Relaxed structures from a DFT study of H2 adsorbed on TiN(111), with a full layer of O in the places of the next N

They can include metastable forms and reference structures, such as a clean host or a free molecule. Learned potentials proposed many of the starting structures, and made any amorphous part.

A slab (H2N36O24Ti48), relaxed in r2SCAN+rVV10 with the first 48 atoms held:
110
Lattice="10.3475 0 0 -5.1737 8.9612 0 0 0 26" pbc="T T F"
O 1.725 0 5
O 6.898 0 5
O -0.862 1.494 5
O 4.311 1.494 5
O 1.725 2.987 5
O 6.898 2.987 5
O -0.862 4.481 5
O 4.311 4.481 5
O -3.449 5.974 5
O 1.725 5.974 5
O -0.862 7.468 5
O 4.311 7.468 5
Ti 3.449 0 5.95
Ti 8.623 0 5.95
Ti 0.862 1.494 5.95
Ti 6.036 1.494 5.95
Ti -1.725 2.987 5.95
Ti 3.449 2.987 5.95
Ti 0.862 4.481 5.95
Ti 6.036 4.481 5.95
Ti -1.725 5.974 5.95
Ti 3.449 5.974 5.95
Ti -4.311 7.468 5.95
Ti 0.862 7.468 5.95
N 0 0 7.17
N 5.174 0 7.17
N 2.587 1.494 7.17
N 7.761 1.494 7.17
N 0 2.987 7.17
N 5.174 2.987 7.17
N -2.587 4.481 7.17
N 2.587 4.481 7.17
N 0 5.974 7.17
N 5.174 5.974 7.17
N -2.587 7.468 7.17
N 2.587 7.468 7.17
Ti 1.725 0 8.389
Ti 6.898 0 8.389
Ti -0.862 1.494 8.389
Ti 4.311 1.494 8.389
Ti 1.725 2.987 8.389
Ti 6.898 2.987 8.389
Ti -0.862 4.481 8.389
Ti 4.311 4.481 8.389
Ti -3.449 5.974 8.389
Ti 1.725 5.974 8.389
Ti -0.862 7.468 8.389
Ti 4.311 7.468 8.389
N 3.45 0.002 9.609
N 8.624 0.002 9.609
N 0.863 1.495 9.609
N 6.037 1.495 9.609
N -1.724 2.989 9.609
N 3.45 2.989 9.609
N 0.863 4.482 9.609
N 6.037 4.482 9.609
N -1.724 5.976 9.609
N 3.45 5.976 9.609
N -4.311 7.469 9.609
N 0.863 7.469 9.609
Ti 0.002 0.003 10.819
Ti 5.175 0.003 10.819
Ti 2.588 1.496 10.819
Ti 7.762 1.496 10.819
Ti 0.001 2.99 10.819
Ti 5.175 2.99 10.819
Ti -2.585 4.483 10.819
Ti 2.588 4.483 10.819
Ti 0.001 5.977 10.819
Ti 5.175 5.977 10.819
Ti -2.586 7.47 10.819
Ti 2.588 7.47 10.819
N 1.726 0.002 12.059
N 6.899 0.002 12.059
N -0.861 1.496 12.058
N 4.313 1.496 12.059
N 1.726 2.989 12.058
N 6.899 2.989 12.059
N -0.861 4.483 12.059
N 4.313 4.483 12.058
N -3.448 5.976 12.058
N 1.726 5.976 12.059
N -0.861 7.47 12.058
N 4.313 7.47 12.058
Ti 3.456 0.011 13.302
Ti 8.629 0.012 13.302
Ti 0.869 1.505 13.302
Ti 6.042 1.506 13.303
Ti -1.717 2.999 13.302
Ti 3.456 2.999 13.301
Ti 0.869 4.492 13.302
Ti 6.043 4.492 13.302
Ti -1.717 5.985 13.302
Ti 3.456 5.986 13.302
Ti -4.304 7.48 13.304
Ti 0.869 7.48 13.303
O 0 0.001 14.227
O 5.174 0.001 14.228
O 2.588 1.496 14.228
O 7.761 1.495 14.228
O 0.001 2.988 14.228
O 5.174 2.989 14.228
O -2.586 4.482 14.228
O 2.588 4.482 14.228
O 0.001 5.975 14.228
O 5.174 5.976 14.228
O -2.586 7.468 14.226
O 2.588 7.469 14.228
H 1.973 0.427 16.759
H -3.534 8.812 17.089

A slab (H2N36O24Ti48), relaxed in r2SCAN+rVV10 with the first 48 atoms held:
110
Lattice="10.3475 0 0 -5.1737 8.9612 0 0 0 26" pbc="T T F"
O 1.725 0 5
O 6.898 0 5
O -0.862 1.494 5
O 4.311 1.494 5
O 1.725 2.987 5
O 6.898 2.987 5
O -0.862 4.481 5
O 4.311 4.481 5
O -3.449 5.974 5
O 1.725 5.974 5
O -0.862 7.468 5
O 4.311 7.468 5
Ti 3.449 0 5.95
Ti 8.623 0 5.95
Ti 0.862 1.494 5.95
Ti 6.036 1.494 5.95
Ti -1.725 2.987 5.95
Ti 3.449 2.987 5.95
Ti 0.862 4.481 5.95
Ti 6.036 4.481 5.95
Ti -1.725 5.974 5.95
Ti 3.449 5.974 5.95
Ti -4.311 7.468 5.95
Ti 0.862 7.468 5.95
N 0 0 7.17
N 5.174 0 7.17
N 2.587 1.494 7.17
N 7.761 1.494 7.17
N 0 2.987 7.17
N 5.174 2.987 7.17
N -2.587 4.481 7.17
N 2.587 4.481 7.17
N 0 5.974 7.17
N 5.174 5.974 7.17
N -2.587 7.468 7.17
N 2.587 7.468 7.17
Ti 1.725 0 8.389
Ti 6.898 0 8.389
Ti -0.862 1.494 8.389
Ti 4.311 1.494 8.389
Ti 1.725 2.987 8.389
Ti 6.898 2.987 8.389
Ti -0.862 4.481 8.389
Ti 4.311 4.481 8.389
Ti -3.449 5.974 8.389
Ti 1.725 5.974 8.389
Ti -0.862 7.468 8.389
Ti 4.311 7.468 8.389
N 3.45 0.002 9.609
N 8.624 0.002 9.609
N 0.863 1.495 9.609
N 6.037 1.495 9.609
N -1.724 2.989 9.609
N 3.45 2.989 9.609
N 0.863 4.482 9.609
N 6.037 4.482 9.609
N -1.724 5.976 9.609
N 3.45 5.976 9.609
N -4.311 7.469 9.609
N 0.863 7.469 9.609
Ti 0.002 0.002 10.819
Ti 5.175 0.003 10.819
Ti 2.588 1.496 10.82
Ti 7.762 1.496 10.819
Ti 0.001 2.99 10.819
Ti 5.175 2.99 10.819
Ti -2.585 4.483 10.819
Ti 2.588 4.483 10.819
Ti 0.001 5.977 10.819
Ti 5.175 5.977 10.819
Ti -2.586 7.47 10.819
Ti 2.588 7.47 10.819
N 1.726 0.002 12.059
N 6.9 0.002 12.058
N -0.861 1.496 12.058
N 4.313 1.496 12.059
N 1.726 2.989 12.059
N 6.9 2.989 12.058
N -0.861 4.483 12.058
N 4.313 4.483 12.059
N -3.448 5.976 12.059
N 1.726 5.977 12.058
N -0.861 7.47 12.059
N 4.313 7.47 12.059
Ti 3.456 0.012 13.302
Ti 8.63 0.012 13.302
Ti 0.869 1.506 13.302
Ti 6.043 1.505 13.301
Ti -1.718 2.999 13.302
Ti 3.457 2.999 13.305
Ti 0.868 4.492 13.3
Ti 6.043 4.493 13.302
Ti -1.718 5.986 13.303
Ti 3.457 5.987 13.303
Ti -4.304 7.48 13.302
Ti 0.869 7.479 13.302
O 0.001 0.002 14.228
O 5.175 0.001 14.228
O 2.588 1.495 14.228
O 7.761 1.495 14.228
O 0 2.989 14.228
O 5.177 2.987 14.226
O -2.586 4.482 14.228
O 2.586 4.483 14.227
O 0.001 5.976 14.228
O 5.174 5.975 14.228
O -2.586 7.469 14.228
O 2.587 7.469 14.228
H 4.005 3.194 16.934
H 3.357 3.553 16.885

A slab (H2N36O24Ti48), relaxed in r2SCAN+rVV10 with the first 48 atoms held:
110
Lattice="10.3475 0 0 -5.1737 8.9612 0 0 0 26" pbc="T T F"
O 1.725 0 5
O 6.898 0 5
O -0.862 1.494 5
O 4.311 1.494 5
O 1.725 2.987 5
O 6.898 2.987 5
O -0.862 4.481 5
O 4.311 4.481 5
O -3.449 5.974 5
O 1.725 5.974 5
O -0.862 7.468 5
O 4.311 7.468 5
Ti 3.449 0 5.95
Ti 8.623 0 5.95
Ti 0.862 1.494 5.95
Ti 6.036 1.494 5.95
Ti -1.725 2.987 5.95
Ti 3.449 2.987 5.95
Ti 0.862 4.481 5.95
Ti 6.036 4.481 5.95
Ti -1.725 5.974 5.95
Ti 3.449 5.974 5.95
Ti -4.311 7.468 5.95
Ti 0.862 7.468 5.95
N 0 0 7.17
N 5.174 0 7.17
N 2.587 1.494 7.17
N 7.761 1.494 7.17
N 0 2.987 7.17
N 5.174 2.987 7.17
N -2.587 4.481 7.17
N 2.587 4.481 7.17
N 0 5.974 7.17
N 5.174 5.974 7.17
N -2.587 7.468 7.17
N 2.587 7.468 7.17
Ti 1.725 0 8.389
Ti 6.898 0 8.389
Ti -0.862 1.494 8.389
Ti 4.311 1.494 8.389
Ti 1.725 2.987 8.389
Ti 6.898 2.987 8.389
Ti -0.862 4.481 8.389
Ti 4.311 4.481 8.389
Ti -3.449 5.974 8.389
Ti 1.725 5.974 8.389
Ti -0.862 7.468 8.389
Ti 4.311 7.468 8.389
N 3.45 0.002 9.609
N 8.624 0.002 9.609
N 0.863 1.495 9.609
N 6.037 1.495 9.609
N -1.724 2.989 9.609
N 3.45 2.989 9.609
N 0.863 4.482 9.609
N 6.037 4.482 9.609
N -1.724 5.976 9.609
N 3.45 5.976 9.609
N -4.311 7.469 9.609
N 0.863 7.469 9.609
Ti 0.001 0.002 10.819
Ti 5.175 0.003 10.819
Ti 2.588 1.496 10.819
Ti 7.762 1.496 10.819
Ti 0.001 2.99 10.819
Ti 5.175 2.99 10.82
Ti -2.585 4.483 10.819
Ti 2.588 4.483 10.82
Ti 0.001 5.977 10.819
Ti 5.175 5.977 10.819
Ti -2.586 7.47 10.819
Ti 2.588 7.47 10.819
N 1.726 0.002 12.058
N 6.9 0.003 12.058
N -0.861 1.496 12.058
N 4.313 1.496 12.059
N 1.726 2.989 12.059
N 6.9 2.989 12.058
N -0.861 4.483 12.058
N 4.313 4.483 12.059
N -3.448 5.977 12.058
N 1.726 5.977 12.058
N -0.861 7.47 12.058
N 4.313 7.47 12.058
Ti 3.457 0.011 13.3
Ti 8.63 0.012 13.302
Ti 0.869 1.506 13.302
Ti 6.043 1.505 13.302
Ti -1.718 2.999 13.302
Ti 3.456 3 13.306
Ti 0.869 4.493 13.302
Ti 6.043 4.493 13.302
Ti -1.718 5.986 13.302
Ti 3.457 5.987 13.3
Ti -4.304 7.48 13.302
Ti 0.87 7.479 13.303
O 0.001 0.001 14.228
O 5.174 0.002 14.228
O 2.587 1.493 14.227
O 7.761 1.495 14.228
O 0.001 2.988 14.228
O 5.175 2.988 14.227
O -2.586 4.482 14.228
O 2.587 4.484 14.227
O 0.001 5.976 14.228
O 5.174 5.976 14.228
O -2.586 7.469 14.228
O 2.587 7.47 14.228
H 3.19 2.609 16.883
H 3.25 3.349 16.902

A slab (H2N36O24Ti48), relaxed in rev-vdW-DF2 with the first 48 atoms held:
110
Lattice="10.362 0 0 -5.181 8.9737 0 0 0 26.0364" pbc="T T F"
O 1.727 0 5.007
O 6.908 0 5.007
O -0.863 1.496 5.007
O 4.317 1.496 5.007
O 1.727 2.991 5.007
O 6.908 2.991 5.007
O -0.863 4.487 5.007
O 4.317 4.487 5.007
O -3.454 5.982 5.007
O 1.727 5.982 5.007
O -0.863 7.479 5.007
O 4.317 7.479 5.007
Ti 3.454 0 5.958
Ti 8.635 0 5.958
Ti 0.863 1.496 5.958
Ti 6.045 1.496 5.958
Ti -1.727 2.991 5.958
Ti 3.454 2.991 5.958
Ti 0.863 4.487 5.958
Ti 6.045 4.487 5.958
Ti -1.727 5.982 5.958
Ti 3.454 5.982 5.958
Ti -4.317 7.479 5.958
Ti 0.863 7.479 5.958
N 0 0 7.18
N 5.181 0 7.18
N 2.591 1.496 7.18
N 7.772 1.496 7.18
N 0 2.991 7.18
N 5.181 2.991 7.18
N -2.591 4.487 7.18
N 2.591 4.487 7.18
N 0 5.982 7.18
N 5.181 5.982 7.18
N -2.591 7.479 7.18
N 2.591 7.479 7.18
Ti 1.727 0 8.401
Ti 6.908 0 8.401
Ti -0.863 1.496 8.401
Ti 4.317 1.496 8.401
Ti 1.727 2.991 8.401
Ti 6.908 2.991 8.401
Ti -0.863 4.487 8.401
Ti 4.317 4.487 8.401
Ti -3.454 5.982 8.401
Ti 1.727 5.982 8.401
Ti -0.863 7.479 8.401
Ti 4.317 7.479 8.401
N 3.455 0.002 9.622
N 8.636 0.002 9.622
N 0.864 1.497 9.622
N 6.045 1.497 9.622
N -1.726 2.993 9.622
N 3.455 2.993 9.622
N 0.864 4.488 9.622
N 6.045 4.488 9.622
N -1.726 5.984 9.622
N 3.455 5.984 9.622
N -4.317 7.48 9.622
N 0.864 7.48 9.622
Ti 0.002 0.003 10.834
Ti 5.182 0.003 10.834
Ti 2.592 1.498 10.834
Ti 7.773 1.498 10.834
Ti 0.002 2.994 10.834
Ti 5.183 2.994 10.834
Ti -2.589 4.49 10.835
Ti 2.592 4.49 10.834
Ti 0.002 5.985 10.834
Ti 5.183 5.985 10.834
Ti -2.589 7.481 10.834
Ti 2.592 7.481 10.834
N 1.728 0.002 12.073
N 6.909 0.002 12.072
N -0.862 1.498 12.073
N 4.319 1.498 12.072
N 1.728 2.994 12.073
N 6.909 2.994 12.073
N -0.862 4.489 12.073
N 4.319 4.489 12.073
N -3.453 5.984 12.073
N 1.729 5.985 12.073
N -0.862 7.48 12.073
N 4.319 7.481 12.072
Ti 3.46 0.011 13.319
Ti 8.641 0.011 13.319
Ti 0.87 1.506 13.319
Ti 6.051 1.506 13.317
Ti -1.721 3.002 13.318
Ti 3.46 3.002 13.319
Ti 0.869 4.498 13.319
Ti 6.05 4.498 13.319
Ti -1.721 5.993 13.319
Ti 3.461 5.993 13.319
Ti -4.311 7.489 13.317
Ti 0.87 7.489 13.318
O 0.001 0.001 14.254
O 5.182 0.002 14.254
O 2.591 1.497 14.254
O 7.772 1.497 14.254
O 0.001 2.993 14.254
O 5.182 2.991 14.253
O -2.589 4.488 14.254
O 2.592 4.488 14.254
O 0.001 5.984 14.254
O 5.182 5.985 14.254
O -2.59 7.479 14.254
O 2.591 7.48 14.254
H 5.795 4.087 17.003
H 5.782 4.837 17.026

A slab (H2N36O24Ti48), relaxed in vdW-DF2 with the first 48 atoms held:
110
Lattice="10.6041 0 0 -5.3021 9.1834 0 0 0 26.6448" pbc="T T F"
O 1.768 0 5.124
O 7.069 0 5.124
O -0.883 1.531 5.124
O 4.418 1.531 5.124
O 1.768 3.061 5.124
O 7.069 3.061 5.124
O -0.883 4.592 5.124
O 4.418 4.592 5.124
O -3.535 6.122 5.124
O 1.768 6.122 5.124
O -0.883 7.653 5.124
O 4.418 7.653 5.124
Ti 3.534 0 6.098
Ti 8.837 0 6.098
Ti 0.883 1.531 6.098
Ti 6.186 1.531 6.098
Ti -1.768 3.061 6.098
Ti 3.534 3.061 6.098
Ti 0.883 4.592 6.098
Ti 6.186 4.592 6.098
Ti -1.768 6.122 6.098
Ti 3.534 6.122 6.098
Ti -4.418 7.653 6.098
Ti 0.883 7.653 6.098
N 0 0 7.348
N 5.302 0 7.348
N 2.651 1.531 7.348
N 7.953 1.531 7.348
N 0 3.061 7.348
N 5.302 3.061 7.348
N -2.651 4.592 7.348
N 2.651 4.592 7.348
N 0 6.122 7.348
N 5.302 6.122 7.348
N -2.651 7.653 7.348
N 2.651 7.653 7.348
Ti 1.768 0 8.597
Ti 7.069 0 8.597
Ti -0.883 1.531 8.597
Ti 4.418 1.531 8.597
Ti 1.768 3.061 8.597
Ti 7.069 3.061 8.597
Ti -0.883 4.592 8.597
Ti 4.418 4.592 8.597
Ti -3.535 6.122 8.597
Ti 1.768 6.122 8.597
Ti -0.883 7.653 8.597
Ti 4.418 7.653 8.597
N 0.884 1.532 9.832
N 6.186 1.532 9.832
N -1.767 6.123 9.832
N 3.535 6.124 9.832
N 3.536 0.001 9.852
N 8.838 0.001 9.852
N -1.767 3.063 9.852
N 3.535 3.063 9.852
N 0.885 4.593 9.852
N 6.187 4.593 9.852
N -4.418 7.654 9.852
N 0.884 7.654 9.852
Ti 0.017 0.029 11.091
Ti 5.319 0.029 11.091
Ti 2.622 1.533 11.088
Ti 7.925 1.533 11.088
Ti 0.016 3.038 11.088
Ti 5.318 3.038 11.088
Ti -2.634 4.621 11.092
Ti 2.668 4.621 11.092
Ti -0.029 6.125 11.088
Ti 5.273 6.125 11.088
Ti -2.635 7.629 11.088
Ti 2.667 7.629 11.088
N 1.762 0.013 12.35
N 7.064 0.013 12.35
N -0.87 1.533 12.35
N 4.432 1.532 12.35
N 1.762 3.052 12.353
N 7.064 3.052 12.353
N -0.889 4.604 12.35
N 4.413 4.605 12.351
N -3.521 6.124 12.35
N 1.781 6.124 12.35
N -0.889 7.644 12.353
N 4.413 7.644 12.352
Ti 3.541 0.008 13.569
Ti 8.843 0.008 13.569
Ti -1.764 3.071 13.57
Ti 3.539 3.07 13.57
Ti 0.89 4.6 13.569
Ti 6.192 4.599 13.569
Ti -4.415 7.662 13.569
Ti 0.888 7.662 13.569
Ti 0.889 1.541 13.786
Ti 6.192 1.54 13.784
Ti -1.762 6.132 13.787
Ti 3.54 6.132 13.788
O 0.01 0.016 14.567
O 5.311 0.016 14.567
O 2.638 1.532 14.569
O 7.94 1.532 14.569
O 5.309 3.049 14.568
O 0.007 3.05 14.569
O -2.641 4.608 14.567
O 2.661 4.608 14.568
O -0.013 6.123 14.569
O 5.289 6.125 14.567
O -2.644 7.642 14.569
O 2.659 7.642 14.569
H 5.86 4.223 17.22
H 6.002 4.943 17.276
